Relaxed structures: amorphous Hf47Sr33Al10Si10 oxynitride with 30% N

A learned potential made each cell by melting and quenching, and DFT then relaxed it at 0 K.

A cell of the glass, with its volume free (Al4Hf20N18O41Si4Sr14), relaxed in r2SCAN+rVV10:
101
Lattice="11.3834 0 0 0 11.3834 0 0 0 11.3834" pbc="T T T"
Si 8.472 11.277 0.004
O 5.28 0.994 0.095
O 8.281 1.499 0.077
Hf 8.566 5.828 0.323
N 10.175 10.958 0.268
Sr 1.189 0.795 0.64
Hf 6.618 2.555 0.664
O 1.015 6.674 0.677
Hf 5.214 10.357 0.783
O 7.968 4.052 0.897
N 7.381 10.337 0.934
Sr 5.168 6.282 1.097
Hf 3.394 3.35 1.167
Al 0.659 4.774 1.202
O 3.111 10.463 1.206
O 10.361 5.251 1.593
O 0.345 2.88 1.756
O 5.214 3.752 1.815
O 5.558 8.539 1.843
N 8.06 6.662 2.082
Al 10.186 10.514 2.135
Hf 7.709 8.67 2.159
Sr 1.499 8.661 2.255
N 9.844 8.746 2.326
Sr 9.472 2.468 2.391
N 2.217 4.569 2.411
N 2.896 1.718 2.55
O 6.993 2.019 2.642
O 0.452 10.823 2.65
Al 3.328 11.32 2.828
Hf 10.158 6.84 2.866
O 5.141 11.235 2.934
O 9.087 0.184 3.015
Hf 7.14 0.21 3.524
Hf 1.316 2.642 3.509
Sr 7.551 4.856 3.628
N 0.618 6.746 3.82
O 7.292 9.564 3.866
Sr 4.877 2.461 4.052
Hf 2.137 5.578 4.189
Sr 4.884 8.857 4.156
N 2.719 10.343 4.248
O 3.988 6.472 4.435
N 0.03 1.512 4.582
O 8.971 3.299 4.738
O 9.4 6.37 4.674
O 6.507 6.851 4.741
Hf 0.83 10.985 4.748
N 0.911 4.108 5.151
O 5.671 4.412 5.24
O 6.605 0.942 5.275
Si 5.298 5.983 5.346
O 10.956 9.58 5.42
Sr 8.231 8.335 5.662
N 2.843 2.019 5.939
Hf 10.416 2.789 5.908
Hf 11.01 6.059 5.863
O 5.936 9.47 6.285
Si 2.048 3.487 6.391
O 2.946 4.88 6.376
Sr 4.504 11.341 6.401
N 1.178 7.299 6.51
Sr 7.111 2.998 6.804
O 5.03 6.524 6.893
O 1.256 11.235 6.918
O 10.437 4.573 7.048
O 9.993 7.377 7.237
Hf 0.096 8.943 7.232
O 9.293 1.94 7.329
Si 2.049 1.266 7.354
Hf 2.831 6.71 7.388
Al 5.517 8.262 7.447
Sr 7.929 11.229 7.536
N 1.263 2.785 7.848
O 3.784 8.49 7.826
O 5.938 1.102 8.121
O 9.997 10.037 8.071
O 7.773 4.954 8.16
N 7.159 8.038 8.242
O 3.13 0.658 8.481
O 4.028 3.388 8.597
Hf 8.637 6.606 8.627
N 2.166 5.947 9.09
Sr 10.113 3.396 9.164
Sr 5.54 5.211 9.181
Hf 4.762 1.761 9.532
N 0.579 8.628 9.484
Hf 2.38 3.942 9.619
Sr 2.904 9.763 9.586
O 8.189 10.603 9.89
O 9.995 5.746 9.988
Hf 10.218 9.62 9.998
O 6.104 3.139 10.208
Hf 0.56 6.607 10.166
Hf 6.998 8.653 10.187
O 9.122 8.062 10.415
N 5.153 9.422 10.404
N 6.953 6.608 10.717
O 0.718 4.31 10.822
O 2.821 2.267 10.859
O 3.67 4.768 11.101

A cell of the glass, with its volume free (Al5Hf19N17O41Si4Sr13), relaxed in r2SCAN+rVV10:
99
Lattice="11.2849 0 0 0 11.2849 0 0 0 11.2849" pbc="T T T"
O 8.74 8.864 0.475
N 0.141 11.148 0.486
Si 0.989 1.354 0.694
O 0.137 7.733 0.724
N 7.915 3.317 0.86
Sr 7.844 0.805 0.994
O 2.439 3.959 1.074
Hf 4.611 7.62 1.19
O 2.444 0.941 1.307
Al 6.076 3.255 1.291
O 2.734 8.527 1.33
Hf 10.589 9.495 1.254
O 5.528 1.591 1.391
Sr 8.529 6.659 1.539
O 0.422 2.527 1.799
O 6.192 6.518 1.834
N 0.128 5.357 2.144
Si 1.21 4.048 2.177
Hf 1.335 7.407 2.331
O 9.349 10.737 2.275
O 5.104 9.172 2.465
O 5.671 3.972 2.872
Sr 3.677 2.436 2.972
N 3.682 6.454 2.963
N 0.382 9.219 3.032
Al 5.359 5.686 3.121
Sr 2.956 10.328 3.196
Sr 8.288 3.433 3.521
O 8 8.143 3.565
Sr 10.911 0.822 3.751
N 1.816 4.121 3.791
O 8.131 1.023 3.854
Hf 8.391 10.104 3.856
O 9.106 5.685 4.035
Hf 5.695 8.525 4.216
Hf 11.077 5.246 4.344
Al 2.64 5.739 4.293
N 1.166 6.988 4.441
O 6.468 10.407 4.354
O 6.132 6.376 4.619
N 10.55 3.179 4.816
N 1.982 1.158 4.858
O 4.716 0.94 5.01
Hf 0.005 8.758 5.057
O 3.994 9.058 5.058
Hf 6.732 1 5.3
N 9.744 10.183 5.335
Hf 8.133 6.854 5.35
Hf 1.172 3.002 5.532
O 7.057 2.922 5.614
Si 3.381 1.482 5.79
O 3.495 3.131 5.807
O 3.346 5.865 5.919
O 7.172 8.6 5.968
O 0.753 4.987 6.198
Sr 5.416 4.527 6.417
N 9.875 7.591 6.37
Hf 2.955 7.828 6.414
N 1.324 9.352 6.535
N 7.402 0.106 7.045
O 7.756 5.622 6.979
Hf 8.522 9.596 7.022
Sr 8.984 3.187 7.055
O 3.453 0.989 7.35
O 4.533 8.023 7.478
Sr 4.934 10.301 7.518
O 1.432 3.023 7.622
Hf 2.206 5.016 7.718
Hf 11.274 7.733 7.943
N 1.836 7.012 7.974
Si 1.436 10.176 8.066
O 0.993 0.501 8.251
Al 2.277 1.769 8.494
O 4.094 4.778 8.54
Hf 8.625 6.344 8.696
N 7.951 8.35 8.674
Al 7.403 0.685 8.821
O 7.176 2.404 8.934
O 2.816 10.007 8.926
N 0.09 9.517 8.992
O 9.128 4.296 9.184
O 10.486 6.597 9.339
Sr 5.348 6.835 9.254
O 1.714 4.87 9.688
O 6.185 10.986 9.686
Hf 10.846 0.1 9.81
N 8.831 11.239 9.767
O 3.226 2.287 9.872
O 7.421 5.937 10.224
Hf 7.421 3.874 10.276
Sr 1.973 7.928 10.348
Hf 7.493 9.401 10.299
O 0.538 1.962 10.491
Hf 3.441 4.275 10.53
Sr 10.999 4.407 10.745
Sr 4.205 0.345 10.972
O 3.798 6.351 11.03
O 5.734 8.567 10.978
O 5.446 3.953 11.062

A cell of the glass, with its volume free (Al4Hf20N18O41Si4Sr14), relaxed in r2SCAN+rVV10:
101
Lattice="11.4087 0 0 0 11.4087 0 0 0 11.4087" pbc="T T T"
Al 11.269 6.861 0.09
Hf 10.604 3.423 0.233
O 4.031 4.386 0.317
Hf 8.423 8.139 0.419
N 11.062 1.369 0.527
Hf 2.326 8.526 0.482
Sr 5.572 6.153 0.719
Hf 10.876 10.748 0.695
Hf 7.369 11.055 0.723
Sr 5.12 2.345 0.84
O 3.022 1.205 0.983
N 11.094 5.285 1.021
O 0.339 8.408 1.025
Sr 2.191 5.151 1.532
O 6.995 9.34 1.53
O 3.457 7.365 1.556
O 2.736 10.044 1.867
N 8.99 7.038 2.1
Si 3.076 0.182 2.18
N 7.307 1.076 2.245
O 9.659 3.344 2.158
O 6.275 3.989 2.334
Al 10.012 5.324 2.542
O 10.717 10.628 2.69
O 4.645 0.206 2.802
Sr 4.954 8.816 2.996
Sr 11.309 1.605 3.066
Hf 7.875 3.076 3.058
O 6.081 6.624 3.071
Sr 10.99 8.092 3.301
Si 6.192 0.515 3.391
N 3.382 3.795 3.411
O 2.228 0.782 3.451
Al 7.806 6.629 3.458
O 8.52 4.992 3.659
Hf 5.125 4.975 3.908
O 11.191 5.591 3.884
O 5.743 1.855 4.273
O 6.601 10.695 4.322
Hf 3.706 2.1 4.435
O 8.249 2.379 4.906
Sr 9.096 10.677 4.933
O 8.016 7.467 4.993
N 4.046 6.247 5.138
O 3.754 9.067 5.118
Sr 1.817 4.988 5.183
Sr 1.571 10.432 5.194
O 11.048 0.892 5.315
N 6.366 4.643 5.525
O 10.813 8.974 5.563
O 1.755 7.482 5.671
O 3.349 0.618 5.898
Si 3.419 7.648 5.861
Sr 9.295 4.575 5.964
Hf 6.572 2.655 6.115
N 4.149 3.316 6.147
Sr 5.439 10.312 6.446
Si 7.977 7.824 6.57
Hf 11.406 7.476 6.747
O 7.973 9.42 6.803
Hf 4.954 5.343 6.885
O 0.066 5.416 6.963
Hf 11.26 1.214 7.208
O 9.321 7.151 7.293
O 6.72 7.13 7.431
N 5.725 1.271 7.543
Hf 3.556 1.841 7.476
N 3.972 7.613 7.496
O 0.812 10.911 7.545
N 7.725 3.197 7.743
N 1.539 2.299 7.778
O 10.415 3.04 7.861
O 9.66 0.49 8.253
N 2.65 5.048 8.278
Hf 0.794 4.054 8.375
N 0.901 8.201 8.37
Al 6.128 2.816 8.813
N 5.713 4.664 8.753
Sr 9.572 9.526 8.819
O 3.357 11.352 8.77
O 5.815 9.826 8.85
Hf 8.836 2.188 8.998
Hf 2.551 6.995 8.974
Hf 1.845 9.978 8.957
Hf 5.593 7.861 9.083
Sr 8.263 5.7 9.203
Hf 5.295 0.271 9.439
N 4.33 2.338 9.59
Hf 3.976 4.384 9.757
O 7.047 1.636 9.956
O 4.268 6.568 10.053
O 3.187 8.859 10.086
O 0.771 3.68 10.338
O 9.135 3.663 10.377
Sr 1.818 1.468 10.456
N 7.005 7.448 10.515
O 9.87 7.357 10.557
O 0.971 10.426 10.659
O 1.549 6.797 10.865
N 9.071 10.179 11.304
O 5.573 11.334 11.384

A cell of the glass, with its volume free (Al4Hf20N18O43Si5Sr14), relaxed in r2SCAN+rVV10:
104
Lattice="11.6098 0 0 0 11.6098 0 0 0 11.6098" pbc="T T T"
O 1.386 3.969 0.243
N 0.289 11.036 0.206
Al 10.62 0.757 0.325
O 10.646 2.479 0.47
O 7.114 4.322 0.769
Hf 2.844 5.174 0.758
Sr 0.987 8.222 0.858
Hf 7.377 11.019 0.875
O 6.567 1.267 1.049
Sr 4.562 8.635 0.975
O 10.224 8.591 0.964
O 9.272 0.18 1.296
Sr 8.829 6.549 1.252
Hf 2.021 0.082 1.353
O 3.785 1.311 1.724
Sr 8.493 2.596 1.676
O 4.396 4.28 1.689
Hf 0.41 3.193 1.866
O 2.526 9.876 1.931
O 6.419 6.771 2.095
O 2.095 6.651 2.372
O 7.388 9.778 2.367
Hf 6.235 4.817 2.46
N 0.839 1.376 2.591
Sr 9.893 9.905 2.932
Hf 3.62 2.884 3.013
N 1.969 4.12 3.008
O 10.589 3.524 3.215
O 8.052 4.483 3.221
O 4.97 8.787 3.343
Hf 6.88 8.159 3.525
O 9.03 7.62 3.637
Si 1.766 5.668 3.672
N 5.22 3.634 4.16
Sr 2.646 8.567 4.236
O 0.245 5.918 4.295
O 11.578 8.801 4.255
Hf 11.202 1.698 4.443
Al 9.278 4.083 4.376
O 3.688 1.432 4.501
Sr 5.104 10.785 4.62
O 10.477 11.539 4.558
O 2.757 6.076 4.902
Hf 10.536 7.32 5.002
O 6.471 6.962 5.085
O 7.359 9.595 5.147
Al 5.074 2.252 5.345
N 9.376 2.468 5.252
O 6.226 1.02 5.835
N 9.315 5.165 5.838
Sr 8.491 0.158 5.9
N 2.878 10.744 5.929
Al 2.742 0.973 5.965
N 0.973 1.558 6.024
Sr 4.879 5.452 6.079
Sr 0.331 10.448 6.188
Hf 6.795 8.276 6.534
O 4.941 8.897 6.459
O 9.077 7.69 6.619
O 0.282 7.779 6.694
Sr 1.186 5.341 6.815
O 4.082 2.049 6.915
Hf 9.22 3.323 7.133
Si 8.69 6.133 7.065
Si 0.14 1.88 7.522
O 11.285 3.493 7.477
N 10.203 1.07 7.562
O 7.127 3.061 7.553
N 7.086 6.301 7.686
Hf 3.565 9.891 7.664
Hf 6.029 1.4 7.927
O 3.395 5.043 8.001
O 9.484 5.387 8.348
N 3.08 7.95 8.392
O 5.055 11.135 8.355
Hf 1.029 8.198 8.496
N 1.579 10.225 8.476
N 7.716 0.334 8.604
O 6.826 8.656 8.654
Si 9.249 1.056 8.979
N 1.015 1.746 8.952
O 0.61 6.168 9.099
Sr 3.165 2.912 9.171
Si 6.98 7.093 9.196
O 9.083 2.667 9.348
Hf 3.642 6.353 9.508
Hf 6.675 10.422 9.602
O 5.381 2.029 9.822
Hf 10.308 6.623 9.807
N 10.985 8.541 9.764
O 5.599 6.669 9.936
Hf 1.23 11.599 9.905
Sr 6.867 4.099 10.004
Sr 11.312 3.7 10.065
O 10.101 0.333 10.22
O 8.211 6.875 10.231
O 3.787 4.63 10.709
N 8.148 10.012 10.89
N 2.824 0.493 11.028
Hf 10.14 9.803 11.038
N 5.56 10.715 11.35
O 2.895 6.999 11.403
Hf 4.817 0.97 11.528
O 10.562 5.701 11.465

A cell of the glass, with its volume free (Al4Hf20N18O41Si4Sr14), relaxed in r2SCAN+rVV10:
101
Lattice="11.2925 0 0 0 11.2925 0 0 0 11.2925" pbc="T T T"
O 9.942 7.616 0.026
O 4.471 8.395 0.24
Hf 8.517 9.344 0.214
O 7.937 5.179 0.268
Hf 3.704 4.335 0.633
Sr 5.115 10.65 0.599
Hf 8.486 1.219 0.75
Si 3.022 7.905 0.762
O 10.516 4.601 1.046
N 3.159 6.2 0.982
O 6.561 1.87 1.226
O 2.214 3.259 1.325
Hf 9.177 6.357 1.321
N 10.636 1.618 1.508
Hf 6.849 3.964 1.506
Sr 0.239 8.94 1.531
O 7.858 7.949 1.636
Si 10.238 3.232 1.915
N 8.742 10.695 1.944
O 8.598 3.014 2.009
Sr 5.473 7.097 2.207
O 2.651 8.717 2.164
O 3.535 0.386 2.574
O 4.988 4.165 2.564
Sr 1.216 5.335 2.666
O 7.651 5.541 2.742
O 10.548 6.94 2.814
O 5.334 9.409 2.947
Hf 10.03 0.302 3.165
Sr 1.602 1.838 3.187
O 0.556 10.704 3.221
O 10.899 3.559 3.373
Sr 5.624 1.482 3.493
Hf 3.611 9.999 3.63
Sr 7.56 9.211 3.788
Si 7.483 5.537 4.376
O 2.823 6.163 4.409
O 9.457 1.714 4.578
Al 10.438 6.714 4.567
Hf 4.174 4.672 4.714
N 5.9 5.971 4.727
O 7.05 0.108 4.814
O 7.769 3.936 4.755
N 9.625 10.323 4.876
O 2.523 3.317 4.954
N 8.697 6.533 5.126
N 0.201 5.36 5.241
N 2.402 9.119 5.158
Hf 0.634 10.156 5.202
Hf 10.004 3.733 5.324
O 1.451 0.752 5.424
O 11.236 8.097 5.381
N 4.348 11.218 5.403
O 5.123 2.929 5.549
Al 8.587 0.552 5.594
Hf 1.665 6.871 5.976
Hf 3.316 1.528 6.074
O 5.238 8.755 6.235
Al 1.273 4.029 6.416
Hf 5.394 6.813 6.591
Hf 9.516 9.185 6.598
Hf 6.119 0.059 6.68
N 11.128 2.844 6.672
Hf 7.053 3.403 6.68
N 3.976 5.298 6.718
Si 8.656 6.271 6.922
Hf 3.437 9.596 6.908
N 7.69 1.542 7.004
N 8.776 4.571 7.137
N 7.773 10.007 7.214
N 10.926 10.498 7.275
Hf 0.684 1.071 7.514
O 2.306 2.823 7.461
O 1.463 5.47 7.513
N 7.201 6.908 7.485
O 9.814 7.301 7.557
O 2.137 8.153 7.609
N 2.528 0.072 7.711
O 4.692 1.704 7.786
Hf 3.998 3.801 8.072
O 6.029 3.943 8.339
Hf 6.467 8.831 8.423
N 5.124 10.414 8.358
O 4.935 7.409 8.586
Al 3.914 0.402 8.827
Sr 9.125 0.298 8.973
Sr 10.196 3.741 9.111
O 0.059 1.583 9.296
Sr 2.845 6.652 9.323
Sr 0.033 8.535 9.313
Sr 6.6 5.93 9.779
O 3.369 4.309 9.869
Sr 6.198 2.061 9.959
O 7.341 8.435 10.123
O 8.619 2.253 10.341
O 3.856 0.935 10.465
O 10.18 10.158 10.703
O 7.463 11.083 10.866
O 1.781 8.236 11.013
Sr 1.476 1.381 11.156
O 5.618 4.111 11.234

A cell of the glass, with its volume free (Al4Hf20N18O41Si4Sr14), relaxed in r2SCAN+rVV10:
101
Lattice="11.5337 0 0 0 11.5337 0 0 0 11.5337" pbc="T T T"
O 10.551 10.187 0.018
Si 0.189 3.724 0.058
Hf 9.532 6.253 0.064
N 3.099 1.789 0.189
O 8.678 0.687 0.307
O 8.607 8.093 0.378
O 5.928 8.993 0.431
O 1.586 8.079 0.608
O 10.687 2.627 0.712
Hf 3.274 3.699 1.122
N 1.25 4.296 1.196
O 3.413 5.945 1.254
N 8.374 5.175 1.428
Hf 8.736 3.125 1.561
O 5.255 3.925 1.583
Hf 1.386 6.379 1.665
Hf 9.563 11.07 1.751
Sr 5.966 0.172 1.878
N 10.802 6.63 1.865
Hf 7.306 8.492 1.851
O 7.813 10.323 2.256
O 10.929 9.904 2.729
N 7.318 2.332 2.868
O 3.223 3.066 3.024
Sr 0.643 2.536 3.099
N 10.018 0.783 3.267
Hf 5.28 3.047 3.348
Hf 9.228 5.658 3.296
O 6.022 7.993 3.338
N 8.803 7.929 3.427
N 1.783 7.053 3.535
Hf 10.921 8.008 3.471
N 9.75 3.673 3.559
Sr 4.297 6.353 3.558
O 4.993 1.066 3.836
O 1.52 0.277 4.31
Hf 8.642 1.909 4.362
Hf 11.286 11.085 4.479
O 5.113 4.451 4.647
Sr 2.84 9.728 4.722
N 10.719 6.218 4.842
Hf 7.376 7.709 4.842
O 7.773 5.788 4.879
O 0.382 9.136 4.959
O 1.094 4.104 5.112
O 7.34 0.541 5.229
Hf 1.13 6.063 5.156
Si 5.684 0.643 5.285
O 5.09 10.637 5.364
O 11.141 2.018 5.697
Hf 10.487 3.987 5.676
Sr 2.648 2.322 5.996
O 8.651 3.096 6.09
O 4.606 7.605 6.125
N 5.242 1.85 6.386
Sr 6.551 4.243 6.405
O 10.636 11.025 6.43
N 7.428 8.795 6.561
O 1.687 6.829 6.924
Hf 5.522 9.434 6.944
Al 11.304 1.007 7.149
Sr 0.141 8.916 7.317
N 3.041 9.6 7.267
O 1.469 0.816 7.547
O 10.646 4.694 7.498
Sr 8.379 11.31 7.558
Hf 3.347 7.637 7.755
N 5.846 11.034 8.178
O 2.763 3.828 8.276
Hf 5.546 1.515 8.355
O 10.261 1.34 8.488
Sr 7.908 7.553 8.647
Hf 2.639 11.019 8.635
O 5.523 3.799 8.661
Sr 0.817 5.462 8.885
O 4.186 6.089 8.895
O 5.26 8.475 8.898
O 7.508 1.656 8.999
Sr 9.163 3.517 8.995
Si 4.084 4.496 8.966
N 3.643 1.341 9.194
O 1.943 7.807 9.412
O 0.84 10.417 9.375
O 7.986 9.817 9.801
N 10.447 7.924 9.892
Al 2.646 2.664 9.978
O 8.246 5.732 10.076
Hf 5.834 10.127 10.062
O 0.919 3.019 10.261
Sr 11.224 0.787 10.5
O 3.706 4.119 10.537
N 3.704 10.522 10.49
Hf 0.61 8.815 10.58
Al 9.339 9.18 10.716
Si 4.032 0.67 10.814
Al 7.447 1.404 10.758
O 10.843 4.872 10.813
N 5.785 0.628 10.955
Sr 6.331 4.836 11.201
Sr 3.808 7.827 11.168
O 7.786 3.039 11.279
